Relaxed structures: Zn0.1875Cd0.8125Te/Cd0.8125Mg0.1875Te on Zn0.125Cd0.875Te(001)

Each layer is strained to the substrate's lattice, and an alloy is one quasirandom cell.

Bulk Cd0.8125Mg0.1875Te, strained in its (001) plane (13 Cd, 3 Mg and 16 Te atoms), relaxed in r2SCAN+rVV10:
32
Lattice="9.1542 0 0 0 9.1542 0 0 0 13.1346" pbc="T T T"
Cd 9.149 0 0.827
Mg 4.578 4.577 0.826
Cd 9.144 4.579 0.835
Cd 4.585 9.153 0.818
Te 2.312 4.578 2.442
Te 6.833 4.61 2.464
Te 6.865 9.132 2.488
Te 2.293 9.152 2.467
Cd 2.295 2.295 4.104
Cd 6.858 2.301 4.095
Cd 2.301 6.858 4.114
Mg 6.864 6.864 4.106
Te 9.152 2.292 5.741
Te 4.61 6.834 5.746
Te 9.133 6.865 5.722
Te 4.578 2.313 5.767
Mg 4.575 4.58 7.383
Cd 9.153 4.585 7.391
Cd 0.001 9.149 7.382
Cd 4.58 9.144 7.374
Te 6.865 -0.001 9.033
Te 2.314 4.577 9.006
Te 6.837 4.576 9.008
Te 2.292 9.152 9.029
Cd 2.295 2.294 10.672
Cd 6.858 2.295 10.672
Cd 2.295 6.858 10.671
Cd 6.858 6.857 10.672
Te 4.577 2.314 12.338
Te 9.152 2.292 12.315
Te 4.577 6.838 12.335
Te -0.001 6.864 12.311

A superlattice of the two layers (39 Cd, 5 Mg, 48 Te and 4 Zn atoms), relaxed in r2SCAN:
96
Lattice="9.1542 0 0 0 9.1542 0 0 0 38.9232" pbc="T T T"
Cd 9.152 4.586 0.735
Cd 4.579 4.585 0.797
Cd 4.578 9.147 0.799
Zn 9.151 9.15 0.766
Te 6.994 -0.001 2.31
Te 2.16 9.151 2.302
Te 2.261 4.582 2.404
Te 6.893 4.579 2.412
Cd 2.207 2.262 4.004
Cd 6.948 2.262 4.012
Cd 2.207 6.894 4.012
Cd 6.948 6.894 4.015
Te 4.576 2.281 5.544
Te 4.577 6.875 5.547
Te 0.003 2.287 5.777
Te 0.001 6.869 5.781
Zn 0.001 0.002 7.195
Cd 4.577 0.002 7.185
Zn 0.001 4.577 7.201
Cd 4.577 4.577 7.189
Te 2.184 0.001 8.694
Te 6.971 0.001 8.693
Te 2.177 4.578 8.722
Te 6.979 4.578 8.721
Cd 2.222 2.273 10.36
Cd 6.933 2.273 10.36
Cd 2.222 6.883 10.36
Cd 6.933 6.883 10.36
Te 4.577 2.288 11.912
Te 4.577 6.867 11.913
Te 0.001 2.18 12.099
Te 0.001 6.975 12.1
Zn 0.001 0.001 13.624
Cd 4.576 0.001 13.567
Cd 0.001 4.577 13.602
Cd 4.576 4.577 13.556
Te 2.199 0.003 15.122
Te 6.955 0.001 15.118
Te 2.303 4.575 15.217
Te 6.851 4.576 15.213
Cd 2.278 2.258 16.822
Cd 6.875 2.258 16.813
Cd 2.279 6.896 16.813
Cd 6.876 6.896 16.81
Te 4.581 2.296 18.461
Te 9.15 2.283 18.476
Te 4.579 6.853 18.454
Te 9.153 6.873 18.467
Mg 4.584 4.577 20.062
Cd 9.144 4.58 20.118
Cd 4.587 9.15 20.093
Cd 9.147 9.153 20.129
Te 2.333 4.577 21.693
Te 6.817 4.613 21.72
Te 2.302 9.152 21.746
Te 6.855 9.126 21.773
Cd 2.302 2.302 23.364
Cd 6.85 2.306 23.356
Cd 2.308 6.85 23.373
Mg 6.856 6.855 23.366
Te 4.577 2.32 25.032
Te 9.152 2.295 24.989
Te 4.614 6.828 25.005
Te 9.129 6.861 24.964
Mg 4.575 4.582 26.636
Cd 9.151 4.586 26.636
Cd 0 9.148 26.625
Cd 4.58 9.143 26.624
Te 2.315 4.577 28.246
Te 6.834 4.576 28.248
Te 2.291 9.151 28.276
Te 6.865 9.153 28.28
Cd 2.298 2.298 29.915
Cd 6.854 2.299 29.914
Cd 2.298 6.853 29.914
Cd 6.853 6.853 29.914
Te 9.151 2.298 31.55
Te 9.152 6.856 31.545
Te 4.578 2.327 31.587
Te 4.577 6.821 31.584
Mg 4.582 4.575 33.228
Cd 9.143 4.579 33.214
Cd 4.586 9.15 33.177
Cd 9.146 9.153 33.181
Te 2.303 4.578 34.834
Te 6.866 9.124 34.84
Te 2.289 9.152 34.812
Te 6.845 4.61 34.859
Cd 2.264 2.275 36.472
Cd 6.887 2.278 36.464
Cd 2.269 6.878 36.483
Mg 6.891 6.88 36.474
Te 4.577 2.288 38.089
Te 4.611 6.868 38.064
Te 9.128 6.981 38.131
Te 9.151 2.178 38.153
